Relaxed surfaces of BaRu2Sb2 (I4/mmm)

Miller indices refer to the conventional cell with roughly a = 4.5 Å, c = 12.2 Å. A slab's termination, or an adsorbate's site, needn't be the most stable one. Unless it was free, the lattice is the bulk crystal's, which may come from another functional.

A (001) slab (6 Ba, 12 Ru and 12 Sb atoms), relaxed in r2SCAN:
30
Lattice="6.3166 0 0 0 6.3166 0 0 0 34.3225" pbc="T T F"
Ba 0 0 8.344
Sb 3.158 0 9.62
Sb 0 3.158 9.621
Ru 1.58 1.58 10.973
Ru 4.736 1.58 10.973
Ru 1.58 4.737 10.973
Ru 4.736 4.737 10.973
Sb 3.158 3.158 12.245
Sb 0 0 12.27
Ba 3.158 0 14.064
Ba 0 3.158 14.056
Sb 0 0 15.873
Sb 3.158 3.158 15.866
Ru 1.577 1.579 17.161
Ru 4.74 1.579 17.161
Ru 1.577 4.737 17.161
Ru 4.74 4.737 17.161
Sb 0 3.158 18.45
Sb 3.158 0 18.456
Ba 0 0 20.266
Ba 3.158 3.158 20.259
Sb 3.158 0 22.077
Sb 0 3.158 22.053
Ru 1.58 1.578 23.349
Ru 4.736 1.578 23.349
Ru 1.58 4.738 23.349
Ru 4.736 4.738 23.349
Sb 0 0 24.702
Sb 3.158 3.158 24.703
Ba 0 3.158 25.978

A (001) slab (3 Ba, 6 Ru and 6 Sb atoms), relaxed in r2SCAN with the first 7 atoms held:
15
Lattice="4.4665 0 0 0 4.4665 0 0 0 32.5277" pbc="T T F"
Ba 0 0 12.279
Sb 2.233 2.233 14.074
Ru 2.233 0 15.366
Ru 0 2.233 15.366
Sb 0 0 16.659
Ba 2.233 2.233 18.454
Sb 0 0 20.248
Sb 0 0 8.044
Ru 2.233 0 9.357
Ru 0 2.233 9.357
Sb 2.233 2.233 10.601
Ru 2.233 0 21.552
Ru 0 2.233 21.552
Sb 2.233 2.233 22.907
Ba 0 0 24.213
